Relaxed point defects in Ba2HfPtO6 (Fm-3m)

Each is one defect in a periodic cell, named by the atoms that it adds and removes. Nearby atoms may have rearranged, and its site needn't be the most stable one. Unless it was free, the lattice is the bulk crystal's, which may come from another functional.

One O vacancy (Ba12Hf6O35Pt6, charge +2), loosely relaxed in r2SCAN+rVV10:
59
Lattice="8.1611 4.0806 -4.0806 4.0806 -8.1611 -4.0806 -4.0806 -4.0806 -8.1611" pbc="T T T"
Ba 6.116 -6.11 -14.27
Pt 4.071 -8.182 -12.252
O 6.103 -8.186 -12.261
O 4.087 -6.157 -12.25
O 2.054 -8.163 -12.24
O 8.165 -6.089 -12.239
Hf 4.081 -4.096 -12.245
O 6.129 -4.09 -12.246
Pt 8.145 -4.063 -12.239
O 4.147 -2.011 -12.247
O -0.013 -8.158 -10.19
O 4.076 -8.166 -10.223
Ba 2.057 -6.155 -10.242
Ba 6.117 -6.137 -10.224
O -0.089 -4.078 -10.174
O 4.087 -4.085 -10.191
O 8.165 -4.071 -10.212
Ba 6.115 -2.089 -10.156
Ba 2.061 -2.02 -10.225
O 4.149 0.003 -10.233
Ba 2.035 -10.134 -10.132
Hf 4.082 -8.152 -8.169
O -0.095 -6.091 -8.159
O 4.092 -6.101 -8.166
O 8.166 -6.129 -8.152
Hf 0.205 -4.081 -8.163
O 2.111 -4.083 -8.161
Pt 4.106 -4.079 -8.165
O 6.104 -4.076 -8.169
Hf 8.11 -4.08 -8.165
O 10.229 -4.09 -8.154
Pt 12.185 -4.083 -8.16
O -0.088 -2.07 -8.167
O 4.088 -2.053 -8.159
O 8.165 -2.032 -8.174
O 6.129 0.002 -8.154
Pt 8.145 -0.006 -8.181
O 2.019 -8.126 -8.148
Hf 4.082 0.001 -8.148
Ba 6.119 -6.07 -6.175
O -0.095 -4.085 -6.153
O 8.165 -0.006 -6.155
O 4.145 -8.16 -6.086
Ba 2.054 -6.145 -6.1
O 4.092 -4.079 -6.143
O 8.166 -4.092 -6.115
Ba 2.057 -2.002 -6.09
Ba 6.117 -2.021 -6.107
O 4.087 0.006 -6.088
Ba 6.116 2.026 -6.134
O 4.147 -6.158 -4.083
O 2.019 -4.096 -4.118
Hf 4.082 -4.075 -4.092
O -0.013 -2.054 -4.086
O 4.075 -2.022 -4.079
O 2.053 -0.005 -4.082
Pt 4.071 0.008 -4.062
O 6.103 0.016 -4.059
Ba 2.035 -2.112 -2.109

One O vacancy (Ba26Hf13O77Pt13), relaxed in r2SCAN+rVV10:
129
Lattice="12.2417 0 -4.0806 4.0806 -12.2417 0 0 4.0806 -12.2417" pbc="T T T"
O 12.187 -8.164 -14.251
Ba 14.299 -6.173 -14.338
Ba 10.207 -6.096 -14.311
O 12.237 -4.089 -14.3
Ba 10.205 -2.034 -14.286
O 8.155 -0.002 -14.299
O 12.24 -0.006 -14.268
Ba 10.22 2.088 -14.339
O 14.263 -8.165 -12.276
O 10.214 -0.002 -12.25
Pt 4.339 -8.16 -12.239
Hf 8.29 -8.162 -12.238
O 10.225 -8.164 -12.225
Pt 12.256 -8.166 -12.24
O 4.199 -6.122 -12.239
O 8.079 -6.137 -12.239
O 12.244 -6.145 -12.243
Hf 4.092 -4.091 -12.241
Pt 8.154 -4.087 -12.241
O 10.183 -4.113 -12.243
Hf 12.244 -4.092 -12.249
O 14.293 -4.086 -12.243
O 6.141 -4.038 -12.24
O 8.176 -2.066 -12.244
O 4.091 -2.012 -12.24
O 12.231 -2.034 -12.244
O 2.061 -0.04 -12.242
Pt 4.073 0.005 -12.24
O 6.106 0.022 -12.239
Hf 8.171 0.005 -12.248
Pt 12.232 -0.006 -12.242
O 12.233 2.021 -12.238
O 3.999 2.057 -12.238
O 8.164 2.053 -12.245
O 4.201 -8.162 -10.202
O 8.076 -8.162 -10.214
O 12.257 -8.168 -10.212
Ba 6.11 -6.083 -10.163
Ba 10.216 -6.095 -10.168
Ba 14.281 -6.128 -10.206
O 4.076 -4.075 -10.184
O 8.161 -4.083 -10.214
O 12.234 -4.09 -10.188
Ba 2.036 -2.055 -10.206
Ba 6.12 -2.037 -10.202
Ba 10.201 -2.04 -10.196
O 4.075 0.001 -10.212
O 8.168 -0.002 -10.191
O 12.217 -0.006 -10.219
Ba 2.025 2.001 -10.167
Ba 6.137 2.008 -10.171
Ba 10.207 2.034 -10.197
O 12.233 -10.223 -8.157
Hf 4.093 -8.164 -8.17
Pt 8.152 -8.163 -8.167
O 10.181 -8.165 -8.192
Hf 12.247 -8.173 -8.153
O 14.293 -8.167 -8.154
O 4.073 -6.107 -8.158
O 8.16 -6.135 -8.162
O 12.236 -6.113 -8.16
Pt 4.073 -4.082 -8.16
O 6.102 -4.081 -8.159
O 10.212 -4.085 -8.16
Pt 12.234 -4.086 -8.16
O 4.071 -2.057 -8.157
O 12.227 -2.063 -8.161
O 8.156 -2.026 -8.156
O 2.018 -0.005 -8.155
Hf 4.072 -0.009 -8.154
O 6.124 -0.002 -8.174
Pt 8.151 -0.004 -8.158
O 4.073 2.051 -8.162
O 6.137 -8.161 -8.116
Hf 8.163 -4.069 -8.147
O 10.175 -0.002 -8.126
Hf 12.238 -0.004 -8.148
Ba 14.294 -10.256 -6.066
Ba 6.105 -10.207 -6.116
Ba 10.192 -10.205 -6.118
O 4.063 -8.162 -6.105
O 8.176 -8.163 -6.148
O 12.232 -8.166 -6.105
Ba 6.115 -6.121 -6.118
Ba 10.206 -6.115 -6.117
Ba 14.279 -6.136 -6.115
O 4.071 -4.084 -6.135
O 8.158 -4.08 -6.103
O 12.236 -4.085 -6.137
Ba 2.022 -2.044 -6.121
Ba 6.109 -2.042 -6.116
Ba 10.214 -1.99 -6.065
O 4.08 -0.002 -6.093
O 8.096 -0.005 -6.144
O 12.35 0 -6.112
O 4.066 -10.185 -4.082
O 8.142 -10.214 -4.079
O 12.184 -10.179 -4.078
Pt 4.071 -8.162 -4.081
O 6.101 -8.156 -4.089
Hf 8.157 -8.156 -4.086
O 10.211 -8.155 -4.079
Pt 12.235 -8.163 -4.082
O 14.27 -8.188 -4.081
O 4.072 -6.138 -4.08
O 8.168 -6.111 -4.086
O 12.244 -6.136 -4.082
O 2.017 -4.088 -4.079
Hf 4.07 -4.089 -4.084
O 6.128 -4.093 -4.079
Pt 8.154 -4.083 -4.081
O 10.187 -4.053 -4.08
Hf 12.253 -4.073 -4.08
O 8.101 -2.07 -4.077
O 4.061 -2.031 -4.075
O 12.361 -2.036 -4.079
O 2.024 -0.003 -4.124
Pt 4.043 -0.002 -4.07
Hf 8.121 -0.002 -4.079
O 10.064 -0.003 -4.077
O 6.039 -0.002 -4.045
Ba 6.1 -10.169 -2.077
O 4.078 -8.156 -2.054
Ba 2.02 -2.074 -2.075
Ba 6.126 -2.07 -2.067
O 8.156 -8.164 -2.029
Ba 6.118 -6.118 -2.039
O 4.077 -4.081 -2.024
O 3.984 -0.001 -2.018

One O vacancy (Ba26Hf13O77Pt13, charge +1, atomic moments summing to 0.8 μB), loosely relaxed in r2SCAN+rVV10:
129
Lattice="12.2417 0 -4.0806 4.0806 -12.2417 0 0 4.0806 -12.2417" pbc="T T T"
O 12.236 -8.164 -14.262
Ba 10.215 -6.086 -14.315
Ba 14.292 -6.129 -14.298
O 12.24 -4.088 -14.298
Ba 10.203 -2.04 -14.283
O 8.16 -0.004 -14.295
O 12.241 -0.006 -14.265
Ba 10.213 2.045 -14.297
O 14.274 -8.165 -12.26
Pt 4.137 -8.161 -12.239
Hf 8.344 -8.162 -12.24
O 10.26 -8.165 -12.235
Pt 12.278 -8.166 -12.242
O 4.148 -6.131 -12.241
O 8.071 -6.147 -12.241
O 12.253 -6.144 -12.243
Hf 4.083 -4.077 -12.242
O 6.133 -4.06 -12.241
Pt 8.15 -4.094 -12.241
O 10.181 -4.116 -12.243
Hf 12.244 -4.085 -12.243
O 14.296 -4.082 -12.241
O 8.171 -2.072 -12.241
O 4.093 -2.007 -12.24
O 12.233 -2.033 -12.241
O 2.055 -0.017 -12.24
Pt 4.071 0.013 -12.239
O 6.105 0.024 -12.239
Hf 8.169 -0.003 -12.241
O 10.216 -0.008 -12.242
Pt 12.238 -0.007 -12.238
O 12.239 2.021 -12.238
O 3.992 2.066 -12.239
O 8.174 2.051 -12.243
O 4.149 -8.163 -10.211
O 8.07 -8.163 -10.226
O 12.258 -8.167 -10.217
Ba 6.111 -6.072 -10.154
Ba 10.219 -6.089 -10.165
Ba 14.287 -6.121 -10.201
O 4.079 -4.074 -10.185
O 8.157 -4.087 -10.215
O 12.237 -4.089 -10.187
Ba 2.038 -2.049 -10.199
Ba 6.119 -2.035 -10.199
Ba 10.203 -2.044 -10.197
O 4.077 0.005 -10.209
O 8.163 -0.005 -10.184
O 12.233 -0.006 -10.215
Ba 2.031 1.989 -10.153
Ba 6.141 2 -10.165
Ba 10.209 2.033 -10.196
O 12.239 -10.221 -8.158
Hf 4.092 -8.163 -8.159
Pt 8.152 -8.163 -8.176
O 10.182 -8.165 -8.195
Hf 12.248 -8.167 -8.158
O 14.297 -8.164 -8.158
O 4.078 -6.106 -8.16
O 8.158 -6.136 -8.167
O 12.239 -6.111 -8.164
Pt 4.077 -4.08 -8.159
O 6.105 -4.083 -8.161
Hf 8.165 -4.073 -8.151
O 10.217 -4.086 -8.162
Pt 12.24 -4.085 -8.16
O 4.078 -2.056 -8.153
O 12.238 -2.061 -8.158
O 8.161 -2.027 -8.156
O 2.024 -0.001 -8.155
Hf 4.08 -0.01 -8.15
O 6.133 -0.002 -8.16
Pt 8.16 -0.004 -8.155
Hf 12.239 -0.004 -8.16
O 4.077 2.05 -8.163
O 6.136 -8.163 -8.141
O 10.184 -0.003 -8.14
O 8.176 -8.164 -6.154
Ba 6.114 -10.205 -6.118
Ba 10.201 -10.201 -6.122
Ba 14.285 -10.214 -6.105
O 4.074 -8.162 -6.105
O 12.236 -8.164 -6.107
Ba 6.118 -6.121 -6.116
Ba 10.208 -6.12 -6.121
Ba 14.28 -6.13 -6.12
O 4.079 -4.08 -6.134
O 8.163 -4.082 -6.103
O 12.241 -4.084 -6.136
Ba 2.03 -2.045 -6.123
Ba 6.118 -2.044 -6.118
Ba 10.206 -2.032 -6.106
O 4.09 -0.001 -6.086
O 8.142 -0.004 -6.132
O 12.306 0.001 -6.105
O 4.076 -10.187 -4.081
O 8.154 -10.214 -4.077
O 12.226 -10.188 -4.08
Pt 4.077 -8.16 -4.082
O 6.106 -8.162 -4.086
Hf 8.163 -8.154 -4.09
O 10.216 -8.163 -4.082
Pt 12.242 -8.164 -4.082
O 14.27 -8.172 -4.081
O 4.079 -6.137 -4.08
O 8.167 -6.108 -4.087
O 12.243 -6.14 -4.081
O 2.023 -4.081 -4.076
Hf 4.081 -4.089 -4.085
O 6.136 -4.084 -4.078
Pt 8.163 -4.082 -4.08
O 10.189 -4.068 -4.08
Hf 12.245 -4.086 -4.08
O 8.146 -2.06 -4.075
O 4.073 -2.028 -4.071
O 12.31 -2.028 -4.078
O 2.045 -0.002 -4.096
Pt 4.059 -0.001 -4.064
Hf 8.132 -0.002 -4.079
O 10.167 -0.003 -4.077
O 6.083 -0.001 -4.045
Ba 6.109 -10.153 -2.088
O 4.081 -8.155 -2.055
Ba 2.029 -2.088 -2.085
Ba 6.137 -2.08 -2.07
O 8.157 -8.167 -2.03
Ba 6.122 -6.118 -2.042
O 4.078 -4.075 -2.023
O 3.987 -0.001 -2.012
